Relaxed structures from a DFT study of In on Si's site at the I3 (T2) stacking fault on (0001) in Si (P63/mmc)

They can include metastable forms, forms that only their symmetry keeps from distorting, and reference structures, such as a clean host or a free molecule. Many lattices were held, and may come from another functional. Learned potentials proposed many of the starting structures, and made any amorphous part.

A periodic cell with the fault and a point defect at one site (1 In and 239 Si atoms, charge -1), relaxed in r2SCAN:
240
Lattice="11.487 -6.632 0 0 13.264 0 0 0 31.6319" pbc="T T T"
Si 9.569 -3.315 0.024
Si 0.005 0.003 0.021
Si 3.829 -0.029 -0.002
Si 7.653 0.003 0.021
Si 11.484 0.003 0.024
Si 1.89 3.33 -0.002
Si 5.769 3.33 -0.002
Si 9.577 3.317 0.024
Si 3.829 6.626 0.021
Si 7.661 6.635 0.024
Si 1.913 9.944 0.024
Si 5.745 9.944 0.024
Si 3.829 -0.151 2.336
Si 1.784 3.391 2.336
Si 5.874 3.391 2.335
Si 9.54 -3.31 2.396
Si 0.013 0.008 2.395
Si 7.646 0.008 2.395
Si 11.466 0.025 2.396
Si 9.605 3.323 2.396
Si 3.829 6.617 2.395
Si 7.68 6.657 2.396
Si 1.903 9.917 2.396
Si 5.754 9.917 2.396
Si 7.658 -4.421 3.193
Si 11.448 -4.403 3.179
Si 5.748 -1.148 3.178
Si 9.563 -1.1 3.184
In 3.829 2.21 3.2
Si 7.697 2.229 3.178
Si 9.583 5.533 3.184
Si 1.88 5.551 3.178
Si 5.779 5.551 3.178
Si 0 8.843 3.193
Si 3.829 8.831 3.184
Si 1.911 12.116 3.178
Si 7.658 -4.421 5.561
Si 1.924 -1.101 5.554
Si 5.735 -1.101 5.554
Si 9.571 -1.104 5.557
Si 0.008 2.217 5.554
Si 7.65 2.217 5.554
Si 1.914 5.517 5.554
Si 5.745 5.517 5.554
Si 9.575 5.528 5.557
Si 0 8.843 5.561
Si 3.829 8.841 5.557
Si 3.829 2.211 5.718
Si 5.743 -3.312 6.356
Si 9.576 -3.318 6.356
Si 0.004 0.002 6.352
Si 3.829 -0.009 6.403
Si 7.654 0.002 6.352
Si 1.907 3.32 6.403
Si 5.751 3.32 6.403
Si 9.569 3.314 6.356
Si 0.003 6.63 6.356
Si 3.829 6.627 6.352
Si 7.655 6.629 6.356
Si 1.915 9.952 6.356
Si 9.571 -3.315 8.727
Si 0.004 0.002 8.725
Si 7.654 0.002 8.725
Si 11.485 0 8.727
Si 9.573 3.317 8.727
Si 3.829 6.628 8.725
Si 7.66 6.632 8.727
Si 1.915 9.946 8.727
Si 5.743 9.946 8.727
Si 3.829 -0.02 8.759
Si 1.897 3.326 8.759
Si 5.761 3.326 8.759
Si 7.658 -4.421 9.525
Si 11.478 -4.423 9.542
Si 5.75 -1.112 9.542
Si 9.569 -1.104 9.525
Si 3.829 2.211 9.525
Si 7.667 2.209 9.542
Si 1.912 5.536 9.542
Si 5.746 5.535 9.542
Si 9.576 5.528 9.525
Si 0 8.843 9.525
Si 3.829 8.839 9.525
Si 1.908 12.152 9.542
Si 7.658 -4.421 11.897
Si 11.482 -4.424 11.908
Si 5.748 -1.108 11.908
Si 9.573 -1.105 11.897
Si 3.829 2.211 11.895
Si 7.662 2.208 11.908
Si 1.915 5.532 11.908
Si 5.743 5.532 11.908
Si 9.572 5.527 11.897
Si 0 8.843 11.897
Si 3.829 8.843 11.897
Si 1.91 12.156 11.908
Si 9.57 -3.315 12.696
Si 3.829 0 12.693
Si 7.661 -0.002 12.701
Si 11.485 0.002 12.697
Si 1.914 3.316 12.693
Si 5.743 3.316 12.693
Si 9.575 3.317 12.696
Si 3.829 6.635 12.701
Si 7.66 6.634 12.696
Si 11.484 6.63 12.702
Si 1.914 9.945 12.696
Si 5.744 9.945 12.697
Si 9.571 -3.315 15.046
Si -0.001 -0.001 15.049
Si 3.829 0 15.043
Si 7.66 -0.001 15.049
Si 11.486 0.001 15.046
Si 1.915 3.316 15.043
Si 5.744 3.316 15.043
Si 9.574 3.317 15.046
Si 3.829 6.634 15.049
Si 7.66 6.633 15.046
Si 1.915 9.946 15.046
Si 5.744 9.946 15.046
Si 9.572 -5.526 15.842
Si 3.829 -2.211 15.838
Si 7.657 -2.211 15.842
Si 1.915 1.106 15.838
Si 5.743 1.105 15.838
Si 9.573 1.106 15.842
Si 0 4.421 15.838
Si 3.829 4.421 15.838
Si 7.658 4.422 15.838
Si 1.914 7.737 15.842
Si 5.744 7.737 15.842
Si 0.001 11.053 15.842
Si 9.573 -5.527 18.212
Si 3.829 -2.21 18.209
Si 7.658 -2.211 18.212
Si 1.915 1.105 18.209
Si 5.743 1.105 18.209
Si 9.573 1.105 18.212
Si 0.001 4.421 18.209
Si 3.829 4.421 18.209
Si 7.658 4.421 18.209
Si 1.915 7.737 18.212
Si 5.744 7.737 18.212
Si 0 11.053 18.212
Si 5.744 -3.316 19.005
Si 9.573 -3.316 19.005
Si 0.001 0.001 19.005
Si 3.829 0 19.004
Si 7.658 0 19.005
Si 1.915 3.316 19.004
Si 5.744 3.316 19.005
Si 9.572 3.316 19.005
Si 0.001 6.632 19.005
Si 3.829 6.631 19.005
Si 7.658 6.632 19.005
Si 1.915 9.948 19.005
Si 5.744 -3.316 21.354
Si 9.573 -3.317 21.353
Si 0.001 0 21.355
Si 3.829 0 21.354
Si 7.657 0 21.354
Si 1.915 3.315 21.354
Si 5.743 3.315 21.354
Si 9.572 3.316 21.353
Si 0.001 6.631 21.354
Si 3.829 6.631 21.354
Si 7.658 6.631 21.353
Si 1.915 9.948 21.353
Si 7.658 -4.422 22.146
Si 1.916 -1.105 22.15
Si 5.743 -1.105 22.15
Si 9.573 -1.105 22.146
Si 0.001 2.211 22.15
Si 7.658 2.211 22.15
Si 1.915 5.526 22.15
Si 5.744 5.526 22.15
Si 9.573 5.527 22.146
Si 0 8.843 22.146
Si 3.829 8.842 22.146
Si 3.829 2.21 22.151
Si 7.659 -4.421 24.515
Si 1.916 -1.105 24.519
Si 5.743 -1.105 24.519
Si 9.573 -1.106 24.513
Si 0.001 2.212 24.519
Si 3.829 2.211 24.52
Si 7.658 2.212 24.519
Si 1.914 5.525 24.519
Si 5.745 5.525 24.519
Si 9.573 5.527 24.513
Si 0.001 8.843 24.515
Si 3.83 8.843 24.513
Si 9.571 -3.315 25.314
Si 3.829 0.001 25.323
Si 7.66 -0.001 25.312
Si 11.485 0 25.314
Si 1.916 3.315 25.323
Si 5.743 3.315 25.322
Si 9.574 3.317 25.314
Si 3.829 6.633 25.312
Si 7.66 6.632 25.314
Si 1.915 9.946 25.314
Si 5.743 9.946 25.314
Si -0.001 13.263 25.313
Si 9.57 -3.315 27.681
Si 3.829 0.002 27.692
Si 7.662 -0.002 27.678
Si 11.484 0.001 27.681
Si 1.916 3.315 27.692
Si 5.742 3.315 27.692
Si 9.576 3.317 27.681
Si 3.829 6.636 27.678
Si 7.661 6.633 27.681
Si 11.484 6.63 27.678
Si 1.915 9.945 27.681
Si 5.744 9.945 27.681
Si 7.659 -4.421 28.484
Si 11.481 -4.424 28.476
Si 5.75 -1.109 28.476
Si 9.573 -1.106 28.487
Si 3.83 2.211 28.506
Si 7.665 2.208 28.475
Si 1.915 5.534 28.476
Si 5.745 5.534 28.475
Si 9.573 5.526 28.487
Si 0.001 8.843 28.484
Si 3.83 8.843 28.487
Si 1.909 12.155 28.476
Si 11.478 -4.421 30.839
Si 5.749 -1.113 30.839
Si 7.668 2.211 30.839
Si 1.91 5.535 30.839
Si 5.749 5.535 30.839
Si 1.91 12.15 30.84
Si 7.658 -4.421 30.853
Si 9.57 -1.104 30.858
Si 3.83 2.211 30.881
Si 9.576 5.528 30.858
Si 0 8.843 30.853
Si 3.829 8.839 30.858

A periodic cell with the fault and a point defect at one site (1 In and 239 Si atoms, charge -1), relaxed in r2SCAN:
240
Lattice="11.487 -6.632 0 0 13.264 0 0 0 31.6319" pbc="T T T"
Si 5.754 -3.321 0.015
Si 9.569 -3.273 0.01
In 0 0 0.033
Si 3.868 -0.019 0.01
Si 7.658 0 0.024
Si 5.733 3.31 0.015
Si 9.536 3.292 0.01
Si 1.918 3.359 0.01
Si 0 6.643 0.015
Si 3.829 6.632 0.024
Si 7.619 6.613 0.01
Si 1.95 9.923 0.01
Si 5.746 -3.317 2.388
Si 9.581 -3.32 2.386
Si 3.821 -0.006 2.385
Si 7.658 0 2.392
Si 1.905 3.312 2.385
Si 5.741 3.315 2.388
Si 9.571 3.326 2.386
Si 0 6.634 2.388
Si 3.829 6.632 2.392
Si 7.666 6.626 2.386
Si 1.916 9.958 2.386
Si 0 0 2.55
Si 7.662 -4.424 3.183
Si 1.922 -1.11 3.234
Si 5.74 -1.104 3.187
Si 9.573 -1.109 3.187
Si 0 2.219 3.234
Si 3.825 2.208 3.183
Si 7.661 2.213 3.187
Si 1.914 5.523 3.187
Si 5.747 5.528 3.187
Si 9.565 5.522 3.234
Si 0 8.848 3.183
Si 3.826 8.845 3.187
Si 7.662 -4.424 5.557
Si 1.933 -1.116 5.59
Si 5.745 -1.106 5.559
Si 9.573 -1.104 5.559
Si 0 2.231 5.59
Si 3.825 2.208 5.557
Si 7.656 2.211 5.559
Si 1.914 5.528 5.559
Si 5.743 5.525 5.559
Si 9.555 5.516 5.59
Si 0 8.848 5.557
Si 3.831 8.843 5.559
Si 5.747 -3.318 6.357
Si 9.566 -3.309 6.374
Si 0 0 6.357
Si 3.838 0.002 6.374
Si 7.658 0 6.358
Si 1.92 3.323 6.374
Si 5.74 3.314 6.357
Si 9.57 3.307 6.374
Si 0 6.636 6.357
Si 3.829 6.632 6.357
Si 7.649 6.634 6.374
Si 1.917 9.939 6.374
Si 5.744 -3.316 8.727
Si 9.568 -3.313 8.738
Si 0 0 8.725
Si 3.834 0.003 8.738
Si 7.658 0 8.727
Si 1.919 3.319 8.738
Si 5.744 3.316 8.727
Si 9.573 3.311 8.738
Si 0 6.632 8.727
Si 3.829 6.632 8.727
Si 7.654 6.635 8.738
Si 1.914 9.943 8.738
Si 7.655 -4.419 9.536
Si 1.915 -1.105 9.528
Si 5.746 -1.106 9.531
Si 9.573 -1.102 9.531
Si 0 2.211 9.528
Si 3.832 2.213 9.536
Si 7.656 2.209 9.531
Si 1.915 5.53 9.531
Si 5.741 5.526 9.531
Si 9.573 5.527 9.528
Si 0 8.839 9.536
Si 3.832 8.841 9.531
Si 7.657 -4.42 11.904
Si 1.915 -1.105 11.897
Si 5.745 -1.106 11.9
Si 9.573 -1.104 11.9
Si 0 2.211 11.897
Si 3.831 2.212 11.904
Si 7.657 2.21 11.9
Si 1.915 5.528 11.9
Si 5.743 5.526 11.9
Si 9.573 5.527 11.897
Si 0 8.841 11.904
Si 3.831 8.842 11.9
Si 5.743 -3.315 12.698
Si 9.573 -3.315 12.694
Si 0 0 12.693
Si 3.829 0 12.694
Si 7.658 0 12.696
Si 1.914 3.317 12.694
Si 5.744 3.317 12.698
Si 9.572 3.316 12.694
Si 0 6.632 12.698
Si 3.829 6.632 12.696
Si 7.658 6.632 12.694
Si 1.915 9.948 12.694
Si 5.744 -3.315 15.046
Si 9.573 -3.316 15.043
Si 0.001 0 15.043
Si 3.829 0 15.043
Si 7.659 0 15.045
Si 1.915 3.316 15.043
Si 5.745 3.317 15.046
Si 9.573 3.317 15.043
Si 0.001 6.632 15.046
Si 3.83 6.632 15.045
Si 7.659 6.632 15.043
Si 1.915 9.949 15.043
Si 9.573 -5.526 15.838
Si 3.829 -2.21 15.838
Si 7.659 -2.211 15.838
Si 1.915 1.106 15.838
Si 5.743 1.105 15.838
Si 9.573 1.106 15.838
Si 0.001 4.421 15.839
Si 3.829 4.422 15.838
Si 7.659 4.422 15.838
Si 1.915 7.738 15.838
Si 5.745 7.737 15.838
Si 0.001 11.054 15.838
Si 9.573 -5.527 18.21
Si 3.829 -2.21 18.208
Si 7.66 -2.211 18.209
Si 1.914 1.105 18.21
Si 5.743 1.105 18.208
Si 9.573 1.107 18.209
Si 0 4.421 18.208
Si 3.828 4.421 18.208
Si 7.659 4.422 18.208
Si 1.915 7.739 18.208
Si 5.745 7.737 18.208
Si 0 11.054 18.21
Si 5.744 -3.316 19
Si 9.574 -3.316 19.005
Si 0.001 0 19.006
Si 3.829 0 19.004
Si 7.659 0 19.001
Si 1.914 3.316 19.004
Si 5.744 3.316 19
Si 9.573 3.317 19.004
Si 0.001 6.632 19
Si 3.83 6.632 19.001
Si 7.659 6.632 19.004
Si 1.915 9.949 19.004
Si 5.743 -3.316 21.348
Si 7.658 0 21.35
Si 5.744 3.316 21.348
Si 0 6.632 21.348
Si 3.829 6.632 21.35
Si 9.574 -3.316 21.354
Si 0 0 21.356
Si 3.828 -0.001 21.354
Si 1.913 3.316 21.354
Si 9.572 3.317 21.354
Si 7.659 6.631 21.354
Si 1.915 9.949 21.354
Si 7.657 -4.421 22.143
Si 5.745 -1.107 22.145
Si 9.573 -1.103 22.145
Si 3.831 2.211 22.143
Si 7.656 2.21 22.145
Si 1.914 5.529 22.145
Si 5.742 5.526 22.145
Si 0 8.841 22.143
Si 3.831 8.842 22.145
Si 1.914 -1.105 22.154
Si 0 2.21 22.154
Si 9.573 5.527 22.154
Si 7.655 -4.419 24.51
Si 1.913 -1.104 24.525
Si 5.747 -1.107 24.513
Si 9.573 -1.102 24.513
Si 0 2.209 24.525
Si 3.833 2.213 24.51
Si 7.655 2.209 24.513
Si 1.915 5.53 24.513
Si 5.741 5.525 24.513
Si 9.575 5.528 24.525
Si 0 8.839 24.51
Si 3.832 8.841 24.513
Si 5.743 -3.316 25.319
Si 9.567 -3.312 25.308
Si 0 0 25.339
Si 3.836 0.003 25.308
Si 7.658 0 25.316
Si 1.921 3.32 25.308
Si 5.744 3.316 25.319
Si 9.572 3.309 25.308
Si 0 6.632 25.319
Si 3.829 6.632 25.316
Si 7.651 6.635 25.308
Si 1.915 9.941 25.308
Si 5.747 -3.318 27.689
Si 9.568 -3.308 27.671
Si 0 0 27.714
Si 3.838 0 27.671
Si 7.658 0 27.685
Si 1.919 3.324 27.671
Si 5.74 3.314 27.689
Si 9.568 3.308 27.671
Si 0 6.636 27.689
Si 3.829 6.632 27.685
Si 7.649 6.632 27.671
Si 1.919 9.94 27.671
Si 7.664 -4.424 28.485
Si 1.94 -1.12 28.462
Si 5.748 -1.106 28.488
Si 9.572 -1.101 28.488
Si 0 2.24 28.462
Si 3.824 2.208 28.485
Si 7.655 2.208 28.488
Si 1.916 5.531 28.488
Si 5.74 5.526 28.488
Si 9.548 5.512 28.462
Si 0 8.849 28.485
Si 3.832 8.84 28.488
Si 2.045 -1.181 30.8
Si 0 2.361 30.8
Si 9.443 5.452 30.799
Si 7.671 -4.429 30.859
Si 5.777 -1.111 30.86
Si 9.562 -1.074 30.86
Si 3.816 2.203 30.858
Si 7.636 2.186 30.86
Si 5.711 5.52 30.86
Si 1.926 5.558 30.86
Si 3.851 8.818 30.86
Si 0 8.858 30.858
